Relaxed point defects in Mg4ZnSe5 (R3m)

Each is one defect in a periodic cell, named by the atoms that it adds and removes. Nearby atoms may have rearranged, and its site needn't be the most stable one. Unless it was free, the lattice is the bulk crystal's, which may come from another functional.

Si in place of one Se atom (Mg28Se34SiZn7, charge +2), loosely relaxed in r2SCAN+rVV10:
70
Lattice="-8.2926 -7.1816 0 2.0732 -10.7724 0 0 -2.3939 16.9885" pbc="T T T"
Mg -6.297 -10.74 0.005
Mg -0.061 -7.112 0.011
Mg -2.006 -3.601 0.086
Se -4.169 -11.979 0.741
Se -6.231 -15.51 0.803
Se -2.122 -8.384 0.837
Se -6.254 -8.324 0.842
Se -4.148 -4.782 0.835
Se -0.035 -11.932 0.875
Se 0.043 -4.798 1.136
Mg -6.309 -15.951 3.229
Mg -3.791 -11.704 3.152
Mg -4.25 -4.715 3.35
Mg -0.094 -11.895 3.413
Mg -6.277 -8.274 3.371
Mg -2.217 -8.28 3.365
Mg -0.18 -4.664 3.723
Se -2.15 -13.134 4.349
Se -4.265 -9.554 4.274
Se -0.142 -9.467 4.291
Se -2.279 -5.95 4.318
Se -0.066 -2.199 4.3
Se -4.212 -16.651 4.359
Si -7.099 -12.703 5.969
Zn -5.188 -13.834 6.485
Zn -4.11 -9.71 6.705
Zn -0.003 -9.496 6.722
Zn -2.295 -5.994 6.746
Zn -0.017 -2.23 6.729
Zn -4.08 -16.945 6.801
Zn -1.789 -13.103 6.793
Se -6.329 -10.83 7.385
Se -0.104 -7.026 7.409
Se -6.249 -17.843 7.532
Se -2.017 -10.763 7.511
Se -4.175 -7.388 7.544
Se -1.925 -3.613 7.51
Se -3.511 -14.679 7.756
Mg -6.224 -17.952 10.123
Mg -6.249 -10.852 10.056
Mg -2.057 -10.775 10.111
Mg -4.132 -7.24 10.134
Mg 0.036 -7.141 10.082
Mg -2.059 -3.601 10.107
Mg -4.057 -14.42 10.285
Se -4.146 -11.976 10.918
Se 0.004 -11.98 10.949
Se -6.231 -8.446 10.881
Se -2.01 -8.38 10.936
Se -6.213 -15.552 10.951
Se -1.978 -15.645 11.045
Se 0 -4.798 10.987
Mg -6.231 -15.549 13.537
Mg -4.171 -11.967 13.504
Mg -0.003 -11.943 13.516
Mg -6.226 -8.407 13.46
Mg -2.044 -8.365 13.521
Mg -2.005 -15.607 13.598
Mg -0.002 -4.794 13.556
Se -4.143 -16.782 14.331
Se -2.077 -13.169 14.33
Se -4.139 -9.567 14.343
Se -6.224 -13.165 14.438
Se 0.005 -9.564 14.445
Se -0.009 -2.385 14.372
Se -2.017 -6.015 14.517
Mg -4.118 -16.785 16.863
Mg -2.074 -13.145 16.853
Mg 2.03 -13.144 16.904
Mg -4.172 -9.563 16.888

Si in place of one Se atom (Mg28Se34SiZn7, charge +4), relaxed in r2SCAN+rVV10:
70
Lattice="-8.2926 -7.1816 0 2.0732 -10.7724 0 0 -2.3939 16.9885" pbc="T T T"
Se -6.176 -15.62 0.819
Se -0.082 -11.978 0.824
Se -2.028 -8.297 0.818
Se -4.152 -4.784 0.8
Se -4.331 -11.847 0.878
Se -6.222 -8.599 0.888
Se 0.203 -4.67 0.872
Mg -6.215 -10.778 2.64
Mg -4.144 -4.786 3.348
Mg -6.311 -15.476 3.354
Mg 0.122 -11.921 3.357
Mg -2.095 -8.503 3.354
Mg -3.871 -12.159 3.618
Mg -6.194 -8.057 3.633
Mg -0.297 -4.938 3.617
Se -6.237 -13.032 4.185
Se -4.25 -9.668 4.18
Se 0.006 -9.57 4.24
Se 0.127 -2.452 4.174
Se -4.203 -16.499 4.304
Se -1.809 -13.242 4.305
Se -2.27 -6.171 4.31
Zn 0.009 -9.567 6.697
Zn 0.037 -2.407 6.736
Zn -4.157 -16.717 6.774
Zn -2.028 -13.174 6.772
Zn -6.228 -13.132 6.767
Zn -4.154 -9.591 6.751
Zn -2.115 -6.01 6.781
Se -6.219 -17.975 7.392
Se -4.138 -14.323 7.43
Se -2.061 -10.771 7.404
Se -4.186 -7.213 7.444
Se 0.004 -7.178 7.402
Se -2.025 -3.609 7.43
Se -6.207 -10.767 7.46
Mg -6.247 -17.987 9.96
Mg -4.091 -14.389 9.997
Mg -2.046 -10.791 9.973
Mg -6.207 -10.717 10.032
Mg -4.155 -7.195 10.017
Mg -0.046 -7.21 9.976
Mg -2.043 -3.574 9.994
Se -6.217 -15.555 10.793
Se -4.15 -11.986 10.845
Se -2.023 -15.569 10.892
Se -2.09 -8.414 10.892
Se -6.242 -8.343 10.92
Se 0.041 -4.814 10.855
Se 0.003 -11.978 10.963
Mg -6.248 -16.029 13.216
Mg -3.745 -11.76 13.268
Mg -0.389 -4.56 13.273
Mg -2.087 -15.594 13.426
Mg -6.199 -8.362 13.449
Mg -2.106 -8.369 13.425
Mg 0.001 -11.976 13.527
Se -4.161 -16.719 14.381
Se -2.08 -13.22 14.402
Se -4.177 -9.587 14.395
Se -0.037 -9.543 14.388
Se -2.069 -6.015 14.387
Se 0.048 -2.389 14.409
Si -6.217 -13.15 16.621
Mg -4.171 -16.751 16.922
Mg -2.101 -13.071 16.938
Mg -4.131 -9.587 16.934
Mg 0.099 -9.581 16.924
Mg -2.074 -5.963 16.925
Mg -0.066 -2.461 16.945

Si in place of one Se atom (Mg28Se34SiZn7, charge +1, atomic moments summing to 0.3 μB), relaxed in r2SCAN+rVV10:
70
Lattice="-8.2926 -7.1816 0 2.0732 -10.7724 0 0 -2.3939 16.9885" pbc="T T T"
Mg -6.269 -10.755 0.021
Mg -0.027 -7.136 0.018
Mg -2.033 -3.595 0.061
Se -2.112 -8.368 0.842
Se -6.239 -8.334 0.85
Se -4.165 -4.761 0.846
Se -6.227 -15.506 0.888
Se -4.187 -11.98 0.861
Se -0.029 -11.937 0.851
Se 0.018 -4.792 1.071
Mg -6.218 -15.341 3.424
Mg -4.295 -12.07 3.393
Mg -0.073 -11.814 3.385
Mg -2.211 -8.399 3.384
Mg -6.305 -8.274 3.391
Mg -4.217 -4.704 3.387
Mg -0.131 -4.728 3.674
Se -4.298 -9.654 4.229
Se -4.213 -16.643 4.345
Se -2.129 -13.086 4.306
Se -0.01 -9.392 4.256
Se -2.253 -6.015 4.285
Se -0.094 -2.246 4.278
Si -7.084 -12.727 5.951
Zn -5.12 -13.881 6.237
Zn -1.78 -13.147 6.727
Zn -4.107 -9.695 6.651
Zn -0.008 -9.539 6.682
Zn -2.234 -6.015 6.714
Zn 0.012 -2.26 6.708
Zn -4.052 -16.953 6.77
Se -6.279 -10.804 7.388
Se -0.098 -7.108 7.428
Se -6.23 -17.874 7.516
Se -2.016 -10.792 7.478
Se -4.138 -7.381 7.527
Se -1.91 -3.634 7.497
Se -3.543 -14.663 7.709
Mg -6.231 -10.828 10.03
Mg -6.222 -17.959 10.1
Mg -2.045 -10.773 10.071
Mg -4.131 -7.224 10.113
Mg 0.032 -7.142 10.061
Mg -2.056 -3.604 10.085
Mg -4.076 -14.395 10.227
Se -6.212 -15.554 10.943
Se -4.135 -11.963 10.927
Se -6.224 -8.429 10.905
Se -2.016 -8.38 10.934
Se -1.999 -15.621 11.031
Se 0.004 -11.985 10.961
Se 0.015 -4.789 10.979
Mg -6.232 -15.548 13.529
Mg -4.161 -11.961 13.517
Mg -0.014 -11.965 13.54
Mg -6.231 -8.391 13.486
Mg -2.048 -8.369 13.517
Mg -2.027 -15.589 13.593
Mg 0.007 -4.776 13.557
Se -4.151 -16.768 14.365
Se -6.219 -13.164 14.439
Se -2.093 -13.172 14.397
Se -4.141 -9.559 14.363
Se 0.005 -9.571 14.438
Se -0.005 -2.376 14.415
Se -2.026 -6.005 14.481
Mg -4.161 -16.747 16.915
Mg -4.166 -9.545 16.924
Mg -2.115 -13.156 16.953
Mg 2.045 -13.119 16.977

Si in place of one Se atom (Mg28Se34SiZn7, charge +3, atomic moments summing to 0.4 μB), relaxed in r2SCAN+rVV10:
70
Lattice="-8.2926 -7.1816 0 2.0732 -10.7724 0 0 -2.3939 16.9885" pbc="T T T"
Mg -4.113 -14.39 0.046
Mg -2.073 -10.789 0.033
Mg 2.062 -10.766 0.037
Mg -4.148 -7.181 0.018
Mg -2.06 -3.587 0.02
Mg -6.198 -10.717 0.062
Mg -0.051 -7.206 0.05
Se 0.021 -4.787 0.846
Se -6.229 -15.543 0.869
Se -4.15 -11.987 0.892
Se 0 -11.977 0.905
Se -2.104 -8.401 0.9
Se -6.227 -8.343 0.922
Se -4.124 -4.791 0.893
Mg -6.322 -15.507 3.408
Mg -4.224 -11.902 3.433
Mg -0.116 -11.945 3.422
Mg -2.15 -8.319 3.425
Mg -4.227 -4.766 3.417
Mg -0.072 -4.72 3.37
Mg -6.275 -8.337 3.45
Se -4.245 -16.706 4.288
Se -6.303 -13.109 4.272
Se -4.209 -9.525 4.319
Se -0.087 -9.549 4.292
Se -2.145 -5.91 4.263
Se -0.085 -2.331 4.345
Se -2.18 -13.149 4.355
Zn -6.491 -13.054 6.644
Zn -1.649 -12.775 6.613
Zn -2.335 -5.889 6.645
Zn -0.046 -2.916 6.624
Zn -4.14 -16.803 6.653
Zn -4.253 -9.512 6.708
Zn -0.304 -9.343 6.656
Se -0.255 -7.01 7.418
Se -4.554 -14.463 7.647
Se -6.245 -10.767 7.581
Se -2.172 -10.656 7.592
Se -4.251 -7.158 7.557
Se -2.151 -3.556 7.616
Se -6.389 -17.562 7.651
Si -6.045 -15.671 9.046
Mg -0.051 -7.159 9.955
Mg -6.04 -18.325 10.104
Mg -3.736 -14.341 10.102
Mg -4.01 -7.256 10.123
Mg -6.112 -10.867 10.156
Mg -1.985 -10.821 10.162
Mg -1.919 -3.637 10.215
Se -4.049 -12.061 11.022
Se 0.109 -11.992 11.03
Se -6.037 -8.481 11.045
Se -1.932 -8.445 11.008
Se 0.141 -4.888 11.024
Se -1.893 -15.664 11.05
Mg -1.993 -15.576 13.632
Mg -4.04 -11.994 13.609
Mg 0.081 -12.029 13.619
Mg -6.164 -8.461 13.627
Mg -2.039 -8.381 13.586
Mg 0.039 -4.831 13.607
Mg -6.181 -15.583 14.204
Se -4.061 -16.819 14.434
Se -4.076 -9.611 14.446
Se -1.999 -13.199 14.459
Se -6.143 -13.136 14.463
Se -0.002 -9.633 14.451
Se -2.016 -6.016 14.455
Se 0.059 -2.447 14.461

Si in place of one Se atom (Mg64Se79SiZn16, charge -2), relaxed in r2SCAN+rVV10:
160
Lattice="-16.5852 0 0 -8.2926 -14.3632 0 -8.2926 4.7877 16.9885" pbc="T T T"
Mg -20.726 -14.343 0.024
Mg -22.798 -10.773 0.023
Mg -18.631 -10.755 0.044
Mg -14.544 -10.756 0.049
Mg -10.389 -10.78 0.024
Mg -16.583 -7.215 0.045
Mg -18.643 -3.608 0.024
Mg -14.514 -3.597 0.022
Mg -16.586 -0.001 0.013
Mg -4.152 0.004 0.023
Se -16.589 -12.045 0.816
Se -18.719 -8.342 0.817
Se -14.447 -8.342 0.817
Se -20.728 -11.958 0.903
Se -12.454 -11.973 0.903
Se -8.299 -11.968 0.89
Se -10.36 -8.373 0.869
Se -6.238 -8.366 0.869
Se -16.575 -4.797 0.903
Se -12.418 -4.777 0.869
Se -8.293 -4.789 0.866
Se -4.155 -4.787 0.87
Se -14.508 -1.193 0.891
Se -10.363 -1.207 0.869
Se -6.222 -1.222 0.869
Se -2.073 -1.204 0.891
Mg -22.837 -8.366 3.443
Mg -10.357 -8.379 3.444
Mg -20.734 -4.785 3.445
Mg -12.409 -4.767 3.443
Mg -8.292 -4.79 3.438
Mg -10.369 -1.206 3.443
Mg -6.215 -1.236 3.444
Mg -24.89 -11.975 3.465
Mg -20.672 -11.915 3.485
Mg -16.591 -11.944 3.46
Mg -12.52 -11.945 3.485
Mg -18.631 -8.399 3.461
Mg -14.533 -8.394 3.461
Mg -16.567 -4.868 3.484
Mg -18.652 -1.205 3.465
Mg -14.51 -1.187 3.465
Si -16.58 -9.579 4.096
Se -22.79 -13.148 4.29
Se -24.885 -9.58 4.314
Se -12.375 -9.562 4.322
Se -20.805 -9.534 4.323
Se -22.815 -5.972 4.313
Se -10.347 -5.983 4.312
Se -18.698 -5.944 4.318
Se -14.437 -5.942 4.318
Se -20.725 -2.403 4.316
Se -16.577 -2.417 4.289
Se -12.438 -2.386 4.313
Se -8.3 -2.413 4.31
Se -10.386 1.134 4.32
Se -6.223 1.11 4.318
Se -2.101 1.2 4.293
Zn -16.568 -9.561 6.365
Zn -16.586 -2.397 6.732
Zn -18.671 1.199 6.737
Zn -14.515 1.208 6.734
Zn -24.886 -9.586 6.765
Zn -20.701 -9.596 6.763
Zn -12.464 -9.607 6.762
Zn -22.781 -5.982 6.768
Zn -18.612 -5.986 6.756
Zn -14.544 -5.99 6.757
Zn -10.379 -5.999 6.767
Zn -20.716 -2.386 6.767
Zn -12.457 -2.378 6.764
Zn -8.307 -2.375 6.764
Zn -10.384 1.235 6.76
Zn -6.222 1.232 6.756
Se -26.944 -10.783 7.523
Se -22.816 -10.772 7.52
Se -18.683 -10.784 7.537
Se -14.487 -10.79 7.543
Se -24.871 -7.179 7.518
Se -20.718 -7.178 7.523
Se -12.444 -7.189 7.524
Se -16.577 -7.149 7.544
Se -22.809 -3.581 7.518
Se -18.653 -3.578 7.522
Se -14.514 -3.579 7.52
Se -10.376 -3.595 7.518
Se -20.731 -0.004 7.519
Se -16.589 0.001 7.483
Se -12.457 0.002 7.522
Se -8.302 0.005 7.524
Mg -16.585 0 10.036
Mg -26.96 -10.777 10.081
Mg -22.794 -10.773 10.078
Mg -18.67 -10.776 10.06
Mg -14.505 -10.78 10.066
Mg -24.876 -7.185 10.085
Mg -20.719 -7.184 10.079
Mg -16.582 -7.171 10.067
Mg -12.447 -7.191 10.079
Mg -22.803 -3.588 10.085
Mg -18.651 -3.597 10.08
Mg -14.519 -3.599 10.078
Mg -10.37 -3.591 10.085
Mg -20.735 0.01 10.078
Mg -12.439 0.01 10.08
Mg -8.297 0.012 10.08
Se -18.651 -1.191 10.94
Se -14.521 -1.195 10.942
Se -16.582 2.385 10.94
Se -26.951 -8.381 10.974
Se -22.799 -8.377 10.974
Se -18.654 -8.379 10.983
Se -14.513 -8.383 10.985
Se -24.878 -4.788 10.975
Se -20.73 -4.787 10.975
Se -16.585 -4.781 11.002
Se -12.442 -4.793 10.972
Se -22.808 -1.192 10.972
Se -10.368 -1.195 10.974
Se -20.726 2.39 11.001
Se -12.445 2.391 11
Se -8.297 2.398 10.983
Mg -26.952 -8.373 13.54
Mg -22.8 -8.371 13.54
Mg -18.659 -8.38 13.538
Mg -14.512 -8.379 13.539
Mg -24.878 -4.788 13.549
Mg -20.738 -4.793 13.541
Mg -12.436 -4.796 13.538
Mg -22.813 -1.196 13.538
Mg -18.648 -1.188 13.494
Mg -14.526 -1.194 13.496
Mg -10.359 -1.2 13.54
Mg -16.581 2.379 13.493
Mg -8.293 2.393 13.538
Mg -16.589 -4.796 13.553
Mg -20.736 2.4 13.553
Mg -12.431 2.395 13.552
Se -29.024 -9.569 14.441
Se -24.875 -9.6 14.371
Se -20.73 -9.574 14.44
Se -16.585 -9.576 14.435
Se -26.953 -5.986 14.433
Se -22.804 -5.985 14.436
Se -18.665 -5.989 14.441
Se -14.512 -5.987 14.439
Se -24.877 -2.393 14.434
Se -20.712 -2.379 14.371
Se -16.589 -2.388 14.405
Se -12.46 -2.385 14.372
Se -22.807 1.197 14.439
Se -18.65 1.197 14.404
Se -14.515 1.19 14.405
Se -10.36 1.193 14.441
Mg -20.709 -2.376 16.938
Mg -12.463 -2.385 16.939
Mg -16.581 4.759 16.938
Mg -16.594 -2.393 16.968
Mg -18.652 1.202 16.967
Mg -14.51 1.187 16.969

Si in place of one Se atom (Mg64Se79SiZn16, atomic moments summing to 0.7 μB), relaxed in r2SCAN+rVV10:
160
Lattice="-16.5852 0 0 -8.2926 -14.3632 0 -8.2926 4.7877 16.9885" pbc="T T T"
Mg -22.801 -10.776 0.009
Mg -10.36 -10.772 0.009
Mg -8.282 -7.181 0.013
Mg -18.653 -3.593 0.009
Mg -14.506 -3.595 0.006
Mg -10.361 -3.594 0.014
Mg -6.214 -3.598 0.014
Mg -16.58 -0.004 0.012
Mg -12.433 -0.005 0.006
Mg -4.143 -0.004 0.009
Se -16.578 -11.987 0.785
Se -18.656 -8.381 0.838
Se -14.493 -8.377 0.788
Se -20.725 -11.972 0.894
Se -12.436 -11.969 0.89
Se -8.288 -11.971 0.897
Se -10.358 -8.378 0.897
Se -6.21 -8.383 0.902
Se -16.58 -4.794 0.894
Se -12.435 -4.791 0.902
Se -8.288 -4.789 0.905
Se -4.138 -4.793 0.903
Se -14.506 -1.201 0.895
Se -10.361 -1.199 0.902
Se -6.216 -1.201 0.898
Se -2.069 -1.2 0.897
Mg -16.554 -12.007 3.317
Mg -14.465 -8.389 3.321
Mg -18.693 -8.362 3.38
Mg -24.866 -11.976 3.459
Mg -20.713 -11.978 3.456
Mg -12.429 -11.975 3.454
Mg -22.788 -8.387 3.467
Mg -10.36 -8.382 3.461
Mg -20.715 -4.797 3.469
Mg -16.572 -4.803 3.457
Mg -12.446 -4.802 3.467
Mg -8.287 -4.788 3.466
Mg -18.649 -1.204 3.46
Mg -14.505 -1.204 3.458
Mg -10.357 -1.186 3.468
Mg -6.211 -1.196 3.463
Se -18.62 -13.137 4.316
Se -24.87 -9.58 4.316
Se -20.706 -9.588 4.337
Se -12.446 -9.581 4.316
Se -22.796 -5.989 4.32
Se -18.637 -6.005 4.335
Se -14.52 -6.033 4.317
Se -10.365 -5.988 4.319
Se -20.724 -2.398 4.317
Se -16.577 -2.407 4.315
Se -12.43 -2.399 4.316
Se -8.286 -2.39 4.321
Se -18.649 1.192 4.313
Se -14.497 1.193 4.315
Se -6.218 1.21 4.316
Si -16.553 -9.596 4.485
Zn -24.898 -9.572 6.768
Zn -20.73 -9.592 6.802
Zn -12.479 -9.58 6.778
Zn -16.64 -9.541 6.808
Zn -22.801 -5.976 6.771
Zn -18.639 -5.974 6.801
Zn -14.536 -6.008 6.779
Zn -10.378 -5.978 6.768
Zn -20.735 -2.37 6.768
Zn -16.578 -2.391 6.767
Zn -12.438 -2.385 6.768
Zn -8.291 -2.368 6.771
Zn -18.665 1.209 6.764
Zn -14.506 1.195 6.767
Zn -10.354 1.233 6.779
Zn -6.224 1.244 6.778
Se -26.968 -10.765 7.516
Se -22.824 -10.774 7.519
Se -24.882 -7.176 7.515
Se -20.729 -7.181 7.523
Se -12.446 -7.182 7.518
Se -22.805 -3.58 7.517
Se -18.662 -3.572 7.52
Se -14.508 -3.597 7.513
Se -10.363 -3.582 7.516
Se -20.738 0.016 7.516
Se -16.587 0.004 7.513
Se -12.43 0.007 7.516
Se -8.289 0.019 7.52
Se -18.699 -10.784 7.607
Se -14.509 -10.769 7.579
Se -16.594 -7.14 7.609
Mg -26.957 -10.775 10.087
Mg -22.806 -10.779 10.09
Mg -14.504 -10.776 10.125
Mg -24.878 -7.185 10.085
Mg -20.727 -7.184 10.092
Mg -12.445 -7.184 10.088
Mg -22.802 -3.588 10.086
Mg -18.654 -3.586 10.09
Mg -14.514 -3.592 10.085
Mg -10.367 -3.588 10.085
Mg -20.732 0.007 10.087
Mg -16.584 -0.001 10.082
Mg -12.438 0.004 10.087
Mg -8.292 0.008 10.089
Mg -18.674 -10.78 10.154
Mg -16.586 -7.163 10.155
Se -26.953 -8.38 10.962
Se -22.804 -8.384 10.959
Se -18.665 -8.374 11.005
Se -14.507 -8.376 10.998
Se -24.878 -4.787 10.955
Se -20.727 -4.786 10.958
Se -16.584 -4.761 11.004
Se -12.441 -4.787 10.962
Se -22.804 -1.194 10.963
Se -18.657 -1.19 10.964
Se -14.512 -1.196 10.963
Se -10.366 -1.194 10.963
Se -20.721 2.388 10.994
Se -16.59 2.389 10.964
Se -12.46 2.382 11.005
Se -8.291 2.39 10.998
Mg -26.952 -8.386 13.525
Mg -22.8 -8.39 13.521
Mg -24.878 -4.788 13.517
Mg -20.72 -4.786 13.52
Mg -12.445 -4.787 13.525
Mg -22.8 -1.193 13.525
Mg -18.647 -1.191 13.527
Mg -14.513 -1.196 13.529
Mg -10.369 -1.192 13.526
Mg -16.585 2.38 13.528
Mg -18.659 -8.378 13.563
Mg -14.507 -8.381 13.556
Mg -16.582 -4.779 13.561
Mg -20.725 2.389 13.552
Mg -12.444 2.387 13.562
Mg -8.288 2.391 13.556
Se -29.018 -9.578 14.437
Se -24.876 -9.587 14.401
Se -20.734 -9.578 14.439
Se -16.582 -9.577 14.442
Se -26.954 -5.986 14.398
Se -22.798 -5.988 14.383
Se -18.657 -5.98 14.439
Se -14.508 -5.984 14.438
Se -24.878 -2.391 14.4
Se -20.721 -2.389 14.401
Se -16.581 -2.384 14.44
Se -12.44 -2.392 14.415
Se -22.8 1.192 14.437
Se -18.653 1.194 14.44
Se -14.518 1.19 14.441
Se -10.364 1.194 14.439
Mg -22.782 -5.998 16.934
Mg -26.963 -5.994 16.953
Mg -24.876 -2.381 16.955
Mg -20.697 -2.378 16.956
Mg -12.45 -2.387 16.974
Mg -16.582 4.749 16.956

Si in place of one Se atom (Mg64Se79SiZn16, charge -1, atomic moments summing to 0.4 μB), relaxed in r2SCAN+rVV10:
160
Lattice="-16.5852 0 0 -8.2926 -14.3632 0 -8.2926 4.7877 16.9885" pbc="T T T"
Mg -22.805 -10.771 0.014
Mg -18.668 -10.756 0
Mg -10.37 -10.773 0.016
Mg -16.6 -7.207 0.023
Mg -18.654 -3.605 0.017
Mg -14.52 -3.604 0.016
Mg -10.376 -3.584 0.018
Mg -16.585 -0.005 0.015
Mg -12.441 0.005 0.013
Mg -4.146 -0.001 0.016
Se -16.584 -11.987 0.802
Se -18.722 -8.355 0.827
Se -14.488 -8.379 0.842
Se -20.736 -11.968 0.897
Se -12.441 -11.971 0.897
Se -8.294 -11.972 0.897
Se -10.364 -8.371 0.881
Se -6.242 -8.368 0.877
Se -16.586 -4.804 0.903
Se -12.44 -4.788 0.902
Se -8.299 -4.781 0.891
Se -4.162 -4.783 0.882
Se -14.512 -1.204 0.894
Se -10.37 -1.193 0.899
Se -6.225 -1.201 0.885
Se -2.072 -1.206 0.897
Mg -16.458 -11.868 3.371
Mg -14.502 -8.583 3.428
Mg -22.856 -8.367 3.448
Mg -18.762 -8.391 3.432
Mg -24.862 -11.983 3.467
Mg -20.699 -11.963 3.473
Mg -12.417 -11.996 3.475
Mg -10.352 -8.371 3.451
Mg -16.579 -4.882 3.48
Mg -20.749 -4.779 3.456
Mg -12.473 -4.819 3.477
Mg -8.307 -4.769 3.46
Mg -18.639 -1.235 3.467
Mg -14.512 -1.221 3.465
Mg -6.22 -1.201 3.457
Mg -10.363 -1.147 3.474
Se -18.581 -13.108 4.296
Se -24.894 -9.591 4.326
Se -20.844 -9.583 4.329
Se -12.357 -9.615 4.337
Si -16.71 -9.507 4.338
Se -14.504 -6.102 4.307
Se -22.828 -5.974 4.319
Se -18.709 -5.965 4.326
Se -10.367 -5.98 4.322
Se -16.569 -2.454 4.311
Se -20.736 -2.392 4.323
Se -12.424 -2.403 4.312
Se -8.301 -2.381 4.325
Se -18.628 1.159 4.321
Se -14.492 1.176 4.315
Se -6.188 1.171 4.327
Zn -16.579 -9.512 6.637
Zn -24.87 -9.598 6.777
Zn -20.722 -9.601 6.773
Zn -12.438 -9.609 6.786
Zn -22.794 -5.992 6.773
Zn -18.639 -6.006 6.771
Zn -14.514 -6.012 6.758
Zn -10.357 -5.992 6.774
Zn -20.724 -2.397 6.774
Zn -16.575 -2.425 6.762
Zn -12.429 -2.386 6.764
Zn -8.289 -2.37 6.777
Zn -18.647 1.171 6.772
Zn -14.498 1.178 6.767
Zn -6.211 1.236 6.78
Zn -10.357 1.255 6.752
Se -26.931 -10.8 7.534
Se -22.809 -10.797 7.533
Se -24.87 -7.194 7.525
Se -20.733 -7.192 7.528
Se -12.424 -7.196 7.523
Se -22.806 -3.592 7.524
Se -18.658 -3.596 7.526
Se -14.491 -3.6 7.512
Se -10.357 -3.592 7.523
Se -20.727 -0.008 7.527
Se -16.571 -0.028 7.515
Se -12.419 0 7.513
Se -8.293 0.017 7.523
Se -18.681 -10.771 7.568
Se -14.483 -10.776 7.573
Se -16.573 -7.129 7.593
Mg -26.952 -10.78 10.096
Mg -22.802 -10.782 10.095
Mg -18.668 -10.775 10.105
Mg -14.498 -10.778 10.105
Mg -24.876 -7.185 10.09
Mg -20.726 -7.186 10.088
Mg -16.584 -7.165 10.127
Mg -12.442 -7.188 10.086
Mg -22.805 -3.59 10.089
Mg -18.654 -3.592 10.088
Mg -14.512 -3.599 10.076
Mg -10.365 -3.589 10.088
Mg -20.736 0.003 10.089
Mg -16.586 -0.005 10.076
Mg -12.429 0.008 10.078
Mg -8.292 0.012 10.085
Se -14.507 -1.197 10.942
Se -26.949 -8.381 10.973
Se -22.803 -8.384 10.971
Se -18.661 -8.375 11
Se -14.507 -8.377 10.997
Se -24.879 -4.788 10.97
Se -20.73 -4.787 10.967
Se -16.583 -4.765 11.005
Se -12.438 -4.79 10.966
Se -22.809 -1.198 10.975
Se -18.658 -1.194 10.966
Se -10.361 -1.195 10.971
Se -20.719 2.384 11.005
Se -16.585 2.382 10.973
Se -12.447 2.385 11.002
Se -8.291 2.396 10.993
Mg -26.954 -8.378 13.535
Mg -22.803 -8.383 13.533
Mg -24.881 -4.787 13.536
Mg -20.726 -4.785 13.529
Mg -12.445 -4.788 13.528
Mg -22.812 -1.2 13.539
Mg -18.66 -1.188 13.524
Mg -14.522 -1.19 13.5
Mg -10.363 -1.198 13.535
Mg -16.592 2.384 13.53
Mg -8.292 2.392 13.55
Mg -18.661 -8.377 13.554
Mg -14.512 -8.378 13.552
Mg -16.586 -4.78 13.557
Mg -20.733 2.391 13.557
Mg -12.438 2.389 13.556
Se -29.023 -9.575 14.438
Se -24.879 -9.587 14.402
Se -20.734 -9.577 14.439
Se -16.586 -9.575 14.441
Se -26.959 -5.984 14.412
Se -22.799 -5.986 14.399
Se -18.66 -5.981 14.439
Se -14.513 -5.983 14.437
Se -24.881 -2.396 14.43
Se -20.726 -2.388 14.407
Se -16.587 -2.378 14.417
Se -12.458 -2.384 14.383
Se -22.807 1.191 14.439
Se -18.659 1.195 14.44
Se -14.519 1.191 14.421
Se -10.363 1.192 14.439
Mg -12.475 -2.377 16.945
Mg -22.801 -5.981 16.967
Mg -20.728 -2.384 16.973
Mg -16.596 -2.381 16.978
Mg -14.52 1.199 16.984
Mg -16.592 4.771 16.966
